Relaxed structures: Cd2SnSiP4

Biaxial strain was applied to Cd2SnSiP4 in the (110) plane. Positive strain is tensile. The atoms and the rest of the lattice relaxed, so that the only stress is the imposed one.

Cd2SnSiP4 (I-4), relaxed in mBEEF (VASP):
{"group": "I-4", "cell": {"a": 5.811, "c": 11.066}, "sites": [["Cd", "2a", 0, 0, 0], ["Cd", "2d", 0, 0.5, 0.75], ["P", "8g", 0.2215, 0.7285, 0.366], ["Si", "2c", 0, 0.5, 0.25], ["Sn", "2b", 0, 0, 0.5]]}

Cd2SnSiP4 (I-4), -2.4% biaxial strain in the (110) plane, relaxed in r2SCAN (our DFT code):
{"group": "C2", "cell": {"a": 8.019, "b": 10.789, "c": 5.794, "beta": 133.72}, "sites": [["Cd", "2a", 0, 0.997, 0], ["Cd", "2b", 0, 0.2473, 0.5], ["P", "4c", 0.2232, 0.636, 0.9508], ["P", "4c", 0.2304, 0.8682, 0.5066], ["Si", "2b", 0, 0.7487, 0.5], ["Sn", "2a", 0, 0.4985, 0]]}

Cd2SnSiP4 (I-4), -2.4% biaxial strain in the (110) plane, relaxed in PBEsol (our DFT code):
{"group": "C2", "cell": {"a": 7.952, "b": 10.779, "c": 5.748, "beta": 133.7}, "sites": [["Cd", "2a", 0, 0.9969, 0], ["Cd", "2b", 0, 0.2473, 0.5], ["P", "4c", 0.2269, 0.6362, 0.9548], ["P", "4c", 0.2304, 0.8682, 0.5031], ["Si", "2b", 0, 0.7486, 0.5], ["Sn", "2a", 0, 0.4984, 0]]}

Cd2SnSiP4 (I-4), -2.4% biaxial strain in the (110) plane, relaxed in mBEEF (VASP):
{"group": "C2", "cell": {"a": 8.02, "b": 10.8, "c": 5.792, "beta": 133.76}, "sites": [["Cd", "2a", 0, 0.997, 0], ["Cd", "2b", 0, 0.2478, 0.5], ["P", "4c", 0.2217, 0.636, 0.9489], ["P", "4c", 0.2299, 0.8679, 0.5077], ["Si", "2b", 0, 0.7487, 0.5], ["Sn", "2a", 0, 0.4987, 0]]}

Cd2SnSiP4 (I-4), -1.2% biaxial strain in the (110) plane, relaxed in r2SCAN (our DFT code):
{"group": "C2", "cell": {"a": 8.117, "b": 10.922, "c": 5.8, "beta": 134.37}, "sites": [["Cd", "2a", 0, 0.9986, 0], ["Cd", "2b", 0, 0.2488, 0.5], ["P", "4c", 0.2232, 0.6348, 0.9515], ["P", "4c", 0.2297, 0.8672, 0.5062], ["Si", "2b", 0, 0.7494, 0.5], ["Sn", "2a", 0, 0.4993, 0]]}

Cd2SnSiP4 (I-4), -1.2% biaxial strain in the (110) plane, relaxed in PBEsol (our DFT code):
{"group": "C2", "cell": {"a": 8.05, "b": 10.911, "c": 5.753, "beta": 134.37}, "sites": [["Cd", "2a", 0, 0.9985, 0], ["Cd", "2b", 0, 0.2487, 0.5], ["P", "4c", 0.2268, 0.6349, 0.9554], ["P", "4c", 0.2298, 0.8671, 0.5027], ["Si", "2b", 0, 0.7493, 0.5], ["Sn", "2a", 0, 0.4993, 0]]}

Cd2SnSiP4 (I-4), -1.2% biaxial strain in the (110) plane, relaxed in mBEEF (VASP):
{"group": "C2", "cell": {"a": 8.119, "b": 10.933, "c": 5.801, "beta": 134.4}, "sites": [["Cd", "2a", 0, 0.9982, 0], ["Cd", "2b", 0, 0.2488, 0.5], ["P", "4c", 0.2218, 0.6349, 0.9494], ["P", "4c", 0.2295, 0.8669, 0.5077], ["Si", "2b", 0, 0.7495, 0.5], ["Sn", "2a", 0, 0.4997, 0]]}

Cd2SnSiP4 (I-4), +1.2% biaxial strain in the (110) plane, relaxed in r2SCAN (our DFT code):
{"group": "C2", "cell": {"a": 8.147, "b": 11.187, "c": 5.819, "beta": 134.4}, "sites": [["Cd", "2a", 0, 0.0013, 0], ["Cd", "2b", 0, 0.751, 0.5], ["P", "4c", 0.2227, 0.3654, 0.9509], ["P", "4c", 0.2296, 0.1329, 0.5067], ["Si", "2b", 0, 0.2505, 0.5], ["Sn", "2a", 0, 0.5006, 0]]}

Cd2SnSiP4 (I-4), +1.2% biaxial strain in the (110) plane, relaxed in PBEsol (our DFT code):
{"group": "C2", "cell": {"a": 8.078, "b": 11.176, "c": 5.77, "beta": 134.39}, "sites": [["Cd", "2a", 0, 0.0013, 0], ["Cd", "2b", 0, 0.751, 0.5], ["P", "4c", 0.2264, 0.3653, 0.9548], ["P", "4c", 0.2297, 0.133, 0.503], ["Si", "2b", 0, 0.2506, 0.5], ["Sn", "2a", 0, 0.5006, 0]]}

Cd2SnSiP4 (I-4), +1.2% biaxial strain in the (110) plane, relaxed in mBEEF (VASP):
{"group": "C2", "cell": {"a": 8.153, "b": 11.199, "c": 5.821, "beta": 134.41}, "sites": [["Cd", "2a", 0, 0.0011, 0], ["Cd", "2b", 0, 0.7509, 0.5], ["P", "4c", 0.2208, 0.3652, 0.9486], ["P", "4c", 0.229, 0.1332, 0.5077], ["Si", "2b", 0, 0.2505, 0.5], ["Sn", "2a", 0, 0.5006, 0]]}

Cd2SnSiP4 (I-4), +2.4% biaxial strain in the (110) plane, relaxed in r2SCAN (our DFT code):
{"group": "C2", "cell": {"a": 8.085, "b": 11.32, "c": 5.831, "beta": 133.82}, "sites": [["Cd", "2a", 0, 0.0023, 0], ["Cd", "2b", 0, 0.7517, 0.5], ["P", "4c", 0.2222, 0.3646, 0.9496], ["P", "4c", 0.2302, 0.1323, 0.5074], ["Si", "2b", 0, 0.251, 0.5], ["Sn", "2a", 0, 0.5011, 0]]}

Cd2SnSiP4 (I-4), +2.4% biaxial strain in the (110) plane, relaxed in PBEsol (our DFT code):
{"group": "C2", "cell": {"a": 8.015, "b": 11.309, "c": 5.781, "beta": 133.81}, "sites": [["Cd", "2a", 0, 0.0025, 0], ["Cd", "2b", 0, 0.7519, 0.5], ["P", "4c", 0.2261, 0.3645, 0.9537], ["P", "4c", 0.2302, 0.1322, 0.5037], ["Si", "2b", 0, 0.251, 0.5], ["Sn", "2a", 0, 0.5011, 0]]}

Cd2SnSiP4 (I-4), +2.4% biaxial strain in the (110) plane, relaxed in mBEEF (VASP):
{"group": "C2", "cell": {"a": 8.098, "b": 11.331, "c": 5.835, "beta": 133.86}, "sites": [["Cd", "2a", 0, 0.0023, 0], ["Cd", "2b", 0, 0.7512, 0.5], ["P", "4c", 0.2205, 0.3646, 0.9475], ["P", "4c", 0.2296, 0.1327, 0.5087], ["Si", "2b", 0, 0.2511, 0.5], ["Sn", "2a", 0, 0.5009, 0]]}

Cd2SnSiP4 (I-4), +2.4% biaxial strain in the (110) plane, other dimensions held, relaxed in r2SCAN (our DFT code):
{"group": "C2", "cell": {"a": 8.216, "b": 11.32, "c": 5.88, "beta": 134.32}, "sites": [["Cd", "2a", 0, 0.0013, 0], ["Cd", "2b", 0, 0.7508, 0.5], ["P", "4c", 0.2217, 0.3653, 0.9497], ["P", "4c", 0.2295, 0.1329, 0.5075], ["Si", "2b", 0, 0.2507, 0.5], ["Sn", "2a", 0, 0.5007, 0]]}

Cd2SnSiP4 (I-4), +2.4% biaxial strain in the (110) plane, other dimensions held, relaxed in PBEsol (our DFT code):
{"group": "C2", "cell": {"a": 8.148, "b": 11.309, "c": 5.831, "beta": 134.32}, "sites": [["Cd", "2a", 0, 0.0014, 0], ["Cd", "2b", 0, 0.7508, 0.5], ["P", "4c", 0.2256, 0.3652, 0.9538], ["P", "4c", 0.2295, 0.133, 0.5038], ["Si", "2b", 0, 0.2507, 0.5], ["Sn", "2a", 0, 0.5007, 0]]}

Cd2SnSiP4 (I-4), +2.4% biaxial strain in the (110) plane, other dimensions held, relaxed in mBEEF (VASP):
{"group": "C2", "cell": {"a": 8.218, "b": 11.331, "c": 5.881, "beta": 134.32}, "sites": [["Cd", "2a", 0, 0.0014, 0], ["Cd", "2b", 0, 0.7504, 0.5], ["P", "4c", 0.22, 0.3652, 0.9474], ["P", "4c", 0.229, 0.1333, 0.5089], ["Si", "2b", 0, 0.2508, 0.5], ["Sn", "2a", 0, 0.5006, 0]]}
